Relaxed structures from a DFT study of As on Ga's site at the As core of the 90° Shockley partial in GaAs (F-43m)

They can include metastable forms and reference structures, such as a clean host or a free molecule. Learned potentials proposed many of the starting structures, and made any amorphous part.

The defect in the dipole's cell (As289Ga287), relaxed in r2SCAN:
576
Lattice="19.6274 -19.6999 0.0151 21.968 19.6999 -0.0305 0 0 16.0337" pbc="T T T"
Ga 22.722 -15.994 0.009
As 22.624 -13.535 0.009
Ga 18.003 -12.708 0.01
As 10.971 -10.269 0.018
As 17.97 -10.248 0.01
As 24.879 -10.229 0.006
Ga 20.291 -9.432 0.011
As 20.323 -6.974 0.015
As 27.204 -6.979 0.007
Ga 22.64 -6.15 0.012
Ga 29.506 -6.189 0.013
Ga 8.595 -6.118 0.016
Ga 15.7 -6.144 0.005
As 8.503 -3.662 0.017
As 15.827 -3.687 0.003
As 22.753 -3.689 0.02
Ga 3.812 -2.865 0.009
Ga 18.186 -2.872 0.012
Ga 25.073 -2.87 0.013
As 18.52 -0.426 0.013
Ga 1.111 0.417 0.013
Ga 20.835 0.425 0.003
As 28.102 2.828 0.044
As 35.447 2.824 -0.014
As 21.126 2.872 0.014
As 14.353 2.999 -0.002
Ga 16.634 3.748 0.01
Ga 23.45 3.713 0.017
As 30.578 6.061 0.019
As 16.707 6.182 0.011
As 23.573 6.165 0.01
Ga 32.926 6.935 -0.011
Ga 18.998 6.99 0.005
Ga 25.903 6.973 0.01
As 12.132 9.413 -0.014
As 19.021 9.436 0.001
As 25.945 9.433 0
Ga 14.43 10.201 0.022
Ga 21.317 10.265 -0.005
Ga 28.271 10.255 0.007
As 21.281 12.719 -0.017
As 28.247 12.72 -0.009
Ga 16.691 13.462 -0.018
Ga 23.584 13.543 -0.017
As 3.45 -0.415 0.074
As 25.267 -0.385 0.103
Ga 7.906 0.398 0.059
Ga 30.589 3.557 0.064
As 14.409 12.638 0.053
Ga 31.868 -3.023 0.176
Ga 13.881 0.617 0.278
As 32.4 -0.627 0.622
Ga 11.637 0.609 1.311
As 34.688 -0.612 1.711
Ga 12.176 -6.053 1.945
As 12.238 -3.571 1.856
As 10.964 2.931 1.901
Ga 8.701 7.015 1.949
As 16.985 -16.815 2.001
Ga 19.289 -15.983 2.01
As 19.171 -13.531 2.011
As 26.044 -13.502 1.992
Ga 14.471 -12.744 2.011
Ga 21.477 -12.713 2.012
As 14.464 -10.263 2.009
As 21.439 -10.258 2.012
As 28.305 -10.252 1.992
Ga 30.614 -9.505 2
Ga 9.813 -9.395 2.026
Ga 16.8 -9.434 2.017
Ga 23.74 -9.431 2.014
As 30.607 -7.076 1.999
As 16.837 -6.967 2.025
As 23.765 -6.979 2.016
As 9.827 -6.903 2.015
Ga 19.173 -6.155 2.022
Ga 26.07 -6.178 2.01
As 5.027 -3.671 2.022
As 19.294 -3.695 2.033
As 26.146 -3.719 2.017
Ga 35.107 -3.025 1.98
Ga 21.627 -2.863 2.028
Ga 28.444 -2.94 1.973
Ga 14.68 -2.812 1.987
As 28.69 -0.436 1.962
Ga 17.489 0.408 2.047
Ga 39.295 0.434 1.962
As 4.236 2.873 1.998
As 17.707 2.864 2.016
As 24.579 2.895 2.039
Ga 34.17 3.577 1.99
Ga 20.006 3.699 2.024
Ga 6.49 3.756 1.962
Ga 13.207 3.818 1.976
As 27.072 6.143 2.016
As 34.097 6.073 1.988
As 13.266 6.237 2.006
As 20.121 6.153 2.012
Ga 29.429 6.929 2.035
Ga 15.571 6.979 2.015
Ga 22.426 6.991 2.015
As 15.582 9.414 2.021
As 22.469 9.447 2.003
As 29.46 9.42 2.009
Ga 17.87 10.237 2.006
Ga 24.784 10.271 2.002
As 17.836 12.684 1.996
As 24.762 12.731 1.991
Ga 20.12 13.521 1.989
Ga 27.08 13.568 1.997
As 20.013 15.974 1.971
Ga 22.292 16.815 1.973
As 21.974 19.273 1.98
Ga 32.895 -6.306 2.096
Ga 7.347 -2.792 2.063
As 15.201 -0.402 2.069
As 21.868 -0.407 2.05
Ga 4.649 0.424 2.063
Ga 24.168 0.47 2.095
As 31.708 2.773 2.125
Ga 26.947 3.681 2.071
As 32.861 -3.875 2.196
As 7.032 -0.338 2.204
Ga 31.009 0.41 2.345
As 11.751 -0.362 3.64
Ga 35.709 0.413 3.836
Ga 11.191 -2.752 3.918
As 38.09 -0.429 3.893
Ga 9.853 3.804 3.929
As 9.842 6.236 3.946
As 20.441 -16.823 4.013
Ga 22.732 -15.993 4.02
As 15.676 -13.542 4.01
As 22.619 -13.542 4.017
Ga 18 -12.717 4.013
Ga 24.909 -12.719 4.012
As 10.979 -10.263 4.024
As 17.971 -10.259 4.016
As 24.865 -10.272 4.014
Ga 27.16 -9.475 4.003
Ga 13.303 -9.389 4.005
Ga 20.29 -9.441 4.017
As 20.325 -6.983 4.02
As 27.157 -7.04 4.013
As 13.321 -6.9 3.986
Ga 29.464 -6.323 3.996
Ga 22.638 -6.155 4.02
Ga 15.678 -6.111 4.028
Ga 8.674 -6.003 4.026
As 29.449 -3.9 3.974
As 36.242 -3.766 4.001
As 22.75 -3.698 4.025
As 15.771 -3.646 4.042
As 8.7 -3.495 4.031
Ga 3.79 -2.878 4.015
Ga 18.15 -2.853 4.038
Ga 25.061 -2.877 4.025
As 3.449 -0.422 4.017
As 25.308 -0.419 4.042
Ga 1.135 0.423 3.992
Ga 27.594 0.433 3.963
As 14.278 2.867 3.966
As 21.128 2.876 4.034
As 35.42 2.855 3.978
As 7.57 2.999 3.992
Ga 16.573 3.677 4.015
Ga 23.45 3.728 4.046
Ga 37.758 3.7 3.967
As 16.679 6.131 4.016
As 23.581 6.182 4.023
Ga 32.938 6.944 4.003
Ga 12.133 7.017 4.006
Ga 18.976 6.958 4.016
Ga 25.914 6.997 4.02
As 12.127 9.445 4.008
As 19.011 9.41 4.006
As 25.966 9.463 4.006
Ga 14.439 10.189 4.03
Ga 21.307 10.25 4.008
Ga 28.3 10.299 4.006
As 21.275 12.705 3.994
As 28.307 12.783 3.995
Ga 16.691 13.482 4.003
Ga 23.576 13.531 3.993
As 23.462 15.985 3.979
Ga 18.857 16.818 3.962
As 18.478 -0.407 4.111
Ga 14.049 0.394 4.059
Ga 20.806 0.428 4.087
As 28.132 2.841 4.059
Ga 30.566 3.612 4.123
As 30.591 6.096 4.067
As 14.427 12.618 4.058
Ga 31.67 -3.045 4.188
Ga 8.07 0.61 4.291
As 31.132 -0.637 4.675
Ga 10.306 0.601 5.333
As 28.856 -0.617 5.766
As 34.799 -0.479 5.876
Ga 39.254 0.42 5.914
As 10.934 2.925 5.912
As 16.961 -16.824 6.006
Ga 19.274 -15.995 6.015
As 19.161 -13.54 6.021
As 26.042 -13.501 6.03
Ga 14.509 -12.701 6.015
Ga 21.47 -12.722 6.023
As 21.432 -10.265 6.024
As 28.307 -10.256 6.008
As 14.485 -10.234 6.006
Ga 30.608 -9.478 6.026
Ga 9.817 -9.392 6.028
Ga 16.817 -9.423 6.019
Ga 23.733 -9.441 6.018
As 16.854 -6.964 6.017
As 23.756 -6.991 6.025
As 30.6 -7.046 6.025
As 9.828 -6.902 6.029
Ga 19.188 -6.152 6.025
Ga 26.061 -6.199 6.022
Ga 12.175 -6.053 6.011
As 26.129 -3.751 6.028
As 5.003 -3.701 6.012
As 19.314 -3.697 6.027
As 12.226 -3.566 6.011
Ga 28.428 -3.022 5.974
Ga 21.648 -2.862 6.035
Ga 35.083 -2.945 5.983
Ga 7.308 -2.811 6.014
As 4.232 2.878 6.013
As 17.683 2.863 6.031
As 24.606 2.889 6.039
Ga 13.225 3.713 5.978
Ga 19.996 3.691 6.034
Ga 26.962 3.71 6.038
Ga 34.234 3.689 6.019
Ga 6.496 3.758 6.022
As 20.115 6.149 6.025
As 13.252 6.162 5.995
As 27.071 6.168 6.027
As 34.155 6.152 6.003
Ga 15.552 6.95 6.019
Ga 8.707 7.005 5.968
Ga 22.423 6.985 6.027
Ga 29.417 6.977 6.045
As 15.577 9.389 6.027
As 22.465 9.44 6.014
As 29.455 9.452 6.019
Ga 17.868 10.218 6.008
Ga 24.781 10.26 6.011
As 17.843 12.664 5.994
As 24.753 12.717 5.998
Ga 20.12 13.528 5.993
Ga 27.069 13.545 5.994
As 20.014 15.986 5.971
Ga 22.295 16.826 5.98
As 21.98 19.285 5.958
Ga 32.9 -6.295 6.065
As 32.87 -3.861 6.117
Ga 14.637 -2.782 6.07
As 6.752 -0.402 6.096
As 21.969 -0.414 6.054
Ga 4.474 0.415 6.054
Ga 17.302 0.419 6.109
Ga 24.283 0.445 6.066
As 31.906 2.82 6.125
As 14.914 -0.332 6.217
Ga 32.563 0.432 6.355
As 10.198 -0.386 7.643
Ga 10.814 -2.774 7.918
As 38.229 -0.437 7.948
Ga 27.893 0.424 7.933
Ga 35.93 0.386 7.853
Ga 9.867 3.773 7.932
As 20.431 -16.825 8.023
Ga 22.722 -15.995 8.027
As 15.68 -13.531 8.022
As 22.623 -13.537 8.027
Ga 18.003 -12.708 8.027
Ga 24.905 -12.676 8.022
As 10.982 -10.25 8.035
As 17.971 -10.248 8.028
As 24.878 -10.232 8.024
Ga 13.316 -9.413 8.015
Ga 20.291 -9.432 8.029
Ga 27.182 -9.432 8.012
As 20.328 -6.973 8.033
As 27.203 -6.984 8.026
As 13.357 -6.941 7.994
Ga 29.508 -6.202 8.03
Ga 8.596 -6.115 8.034
Ga 15.706 -6.138 8.025
Ga 22.645 -6.149 8.033
As 36.242 -3.798 7.966
As 8.503 -3.659 8.035
As 15.834 -3.682 8.024
As 22.77 -3.688 8.038
As 29.563 -3.745 8.013
Ga 3.813 -2.866 8.027
Ga 18.194 -2.866 8.038
Ga 25.092 -2.861 8.037
As 18.537 -0.423 8.044
As 25.505 -0.417 7.987
Ga 1.11 0.417 8.031
Ga 20.862 0.421 8.049
As 35.445 2.824 8.001
As 7.625 2.88 8.003
As 21.136 2.872 8.038
As 28.184 2.862 8.002
As 14.35 3.001 8.018
Ga 23.465 3.71 8.043
Ga 37.756 3.711 7.992
Ga 16.63 3.752 8.032
As 30.602 6.111 8.036
As 9.835 6.208 7.969
As 16.704 6.186 8.03
As 23.578 6.164 8.032
Ga 12.133 6.982 7.996
Ga 18.996 6.994 8.026
Ga 25.908 6.979 8.035
Ga 32.94 6.962 8.01
As 12.129 9.414 8.002
As 19.02 9.439 8.02
As 25.946 9.438 8.021
Ga 14.432 10.188 8.027
Ga 21.316 10.269 8.016
Ga 28.272 10.261 8.027
As 14.414 12.621 8.047
As 21.281 12.722 8.002
As 28.247 12.725 8.009
Ga 16.692 13.459 7.989
Ga 23.585 13.543 8.003
As 23.477 15.999 7.988
Ga 18.859 16.799 7.974
As 3.45 -0.415 8.092
Ga 7.907 0.398 8.078
Ga 30.589 3.628 8.082
Ga 31.878 -3.036 8.176
Ga 13.877 0.62 8.303
As 32.448 -0.645 8.612
Ga 11.635 0.611 9.332
As 34.715 -0.625 9.716
As 12.24 -3.567 9.874
As 10.961 2.933 9.919
As 16.981 -16.816 10.017
Ga 19.286 -15.983 10.028
As 19.171 -13.53 10.029
As 26.043 -13.502 10.011
Ga 14.474 -12.741 10.028
Ga 21.477 -12.71 10.029
As 14.47 -10.259 10.026
As 21.443 -10.255 10.03
As 28.302 -10.25 10.015
Ga 30.612 -9.504 10.019
Ga 9.818 -9.389 10.044
Ga 16.805 -9.429 10.035
Ga 23.745 -9.424 10.032
As 30.605 -7.077 10.022
As 16.846 -6.961 10.043
As 23.778 -6.971 10.034
As 9.829 -6.897 10.033
Ga 26.083 -6.157 10.03
Ga 19.185 -6.148 10.041
Ga 12.179 -6.049 9.963
As 5.026 -3.671 10.041
As 26.189 -3.7 10.038
Ga 35.128 -3.04 9.983
Ga 21.659 -2.853 10.045
Ga 28.503 -2.917 10.027
Ga 14.683 -2.808 10.006
As 28.819 -0.461 9.98
As 22.006 -0.407 10.045
Ga 24.379 0.426 10.033
Ga 39.279 0.432 9.97
As 4.236 2.873 10.016
As 17.709 2.868 10.034
As 24.641 2.876 10.033
Ga 34.155 3.578 10.004
Ga 20.009 3.701 10.039
Ga 27.013 3.665 10.044
Ga 6.489 3.757 9.981
Ga 13.203 3.822 9.994
As 27.09 6.135 10.029
As 34.105 6.078 10.003
As 13.264 6.241 10.023
As 20.122 6.155 10.03
Ga 8.699 7.017 9.969
Ga 15.568 6.984 10.032
Ga 22.429 6.99 10.033
As 15.578 9.418 10.038
As 22.469 9.447 10.022
As 29.464 9.43 10.029
Ga 17.866 10.24 10.022
Ga 24.786 10.268 10.025
As 17.832 12.687 10.011
As 24.762 12.73 10.012
Ga 20.115 13.525 10.005
Ga 27.08 13.568 10.017
As 20.007 15.978 9.985
Ga 22.287 16.817 9.989
As 21.963 19.274 9.993
Ga 32.906 -6.345 10.09
As 19.318 -3.688 10.051
Ga 7.346 -2.791 10.081
As 15.205 -0.398 10.089
Ga 4.648 0.424 10.082
Ga 17.495 0.411 10.068
As 31.713 2.784 10.118
Ga 29.438 6.943 10.054
As 32.902 -3.931 10.16
As 7.031 -0.338 10.222
Ga 31.101 0.394 10.325
As 11.749 -0.362 11.658
Ga 11.189 -2.752 11.934
As 38.087 -0.43 11.909
Ga 35.704 0.407 11.865
Ga 9.852 3.805 11.947
As 20.439 -16.821 12.03
Ga 22.731 -15.991 12.038
As 15.675 -13.544 12.028
As 22.62 -13.539 12.034
Ga 18 -12.716 12.031
Ga 24.91 -12.713 12.03
As 10.982 -10.264 12.04
As 17.975 -10.257 12.033
As 24.869 -10.264 12.033
Ga 27.162 -9.457 12.026
Ga 13.305 -9.387 12.021
Ga 20.295 -9.435 12.035
As 20.338 -6.977 12.038
As 27.166 -7.019 12.038
As 13.325 -6.899 12.002
Ga 29.474 -6.302 12.027
Ga 15.682 -6.108 12.043
Ga 22.653 -6.143 12.039
Ga 8.673 -6.004 12.044
As 29.504 -3.888 12.012
As 36.24 -3.77 12.022
As 22.787 -3.688 12.043
As 8.699 -3.496 12.049
Ga 3.785 -2.877 12.032
Ga 18.161 -2.849 12.047
As 3.443 -0.422 12.033
Ga 1.127 0.423 12.006
As 14.277 2.87 11.981
As 21.146 2.872 12.037
As 35.411 2.85 11.993
As 7.569 3 12.01
Ga 16.571 3.683 12.029
Ga 23.475 3.706 12.029
Ga 37.75 3.697 11.985
As 16.676 6.137 12.034
As 9.842 6.237 11.964
As 23.591 6.165 12.031
Ga 32.941 6.943 12.018
Ga 12.132 7.02 12.025
Ga 18.973 6.962 12.03
Ga 25.926 6.975 12.032
As 12.126 9.447 12.027
As 19.007 9.414 12.023
As 25.97 9.448 12.025
Ga 21.304 10.252 12.024
Ga 28.3 10.295 12.026
As 21.27 12.707 12.011
As 28.307 12.78 12.015
Ga 16.687 13.48 12.02
Ga 23.572 13.532 12.01
As 23.456 15.986 11.997
Ga 18.853 16.817 11.98
As 15.779 -3.642 12.056
Ga 31.764 -3.099 12.143
Ga 25.107 -2.856 12.05
As 18.521 -0.406 12.11
As 25.455 -0.413 12.067
Ga 14.046 0.396 12.073
Ga 20.869 0.42 12.062
Ga 27.814 0.355 12.055
As 28.16 2.815 12.062
Ga 30.566 3.601 12.128
As 30.601 6.089 12.079
Ga 14.438 10.192 12.052
As 14.423 12.618 12.079
Ga 8.069 0.611 12.308
As 31.404 -0.709 12.497
Ga 10.305 0.601 13.351
As 29.305 -0.491 13.831
As 34.856 -0.483 13.939
Ga 39.248 0.419 13.936
As 10.935 2.925 13.928
As 16.96 -16.824 14.023
Ga 19.273 -15.993 14.032
As 19.165 -13.536 14.038
As 26.043 -13.499 14.047
Ga 14.504 -12.708 14.032
Ga 21.474 -12.713 14.039
As 21.443 -10.253 14.041
As 28.309 -10.252 14.024
As 14.482 -10.239 14.022
Ga 30.61 -9.474 14.047
Ga 9.815 -9.399 14.044
Ga 16.815 -9.425 14.035
Ga 23.746 -9.417 14.035
As 16.854 -6.966 14.032
As 23.785 -6.959 14.044
As 9.826 -6.907 14.045
Ga 19.189 -6.153 14.038
Ga 12.173 -6.055 14.026
Ga 26.093 -6.131 14.045
As 5 -3.702 14.028
As 19.316 -3.697 14.038
As 12.227 -3.568 14.026
Ga 21.652 -2.865 14.038
Ga 35.094 -2.948 14.016
Ga 7.306 -2.812 14.03
Ga 28.54 -2.843 13.973
Ga 24.301 0.444 14.037
As 4.232 2.879 14.03
As 17.686 2.863 14.039
As 24.6 2.885 14.049
Ga 13.225 3.714 13.994
Ga 20.001 3.688 14.034
Ga 26.959 3.669 14.026
Ga 34.219 3.671 14.038
Ga 6.496 3.759 14.039
As 20.116 6.147 14.034
As 34.148 6.137 14.019
As 13.252 6.163 14.012
Ga 8.707 7.008 13.985
Ga 15.55 6.956 14.039
Ga 22.426 6.978 14.031
As 22.466 9.435 14.025
As 29.455 9.438 14.037
Ga 17.865 10.221 14.027
Ga 24.781 10.255 14.023
As 17.838 12.667 14.015
As 24.751 12.714 14.012
Ga 20.115 13.53 14.012
Ga 27.067 13.544 14.011
As 20.007 15.988 13.993
Ga 22.289 16.826 13.998
As 21.975 19.286 13.976
As 30.607 -7.044 14.051
Ga 32.906 -6.288 14.096
As 32.879 -3.86 14.15
As 26.223 -3.666 14.054
Ga 14.637 -2.782 14.081
As 6.75 -0.402 14.112
As 21.984 -0.418 14.059
Ga 4.471 0.415 14.069
Ga 17.314 0.418 14.101
As 31.895 2.773 14.128
As 27.077 6.136 14.05
Ga 29.419 6.958 14.056
As 15.573 9.397 14.052
As 14.922 -0.332 14.223
Ga 32.591 0.385 14.324
As 10.196 -0.388 15.659
Ga 10.813 -2.776 15.933
As 27.681 0.337 15.902
Ga 35.951 0.391 15.908
Ga 9.869 3.773 15.948
As 20.431 -16.824 16.039
As 15.68 -13.531 16.04
Ga 24.905 -12.674 16.037
Ga 13.308 -9.425 16.03
Ga 27.182 -9.429 16.026
As 13.35 -6.95 16.009
As 36.237 -3.798 16.005
As 29.561 -3.732 16.02
As 38.243 -0.437 15.983
As 7.626 2.88 16.018
Ga 37.758 3.712 16.011
As 9.838 6.208 15.983
Ga 12.135 6.981 16.013
As 23.476 15.998 16.003
Ga 18.856 16.798 16.003
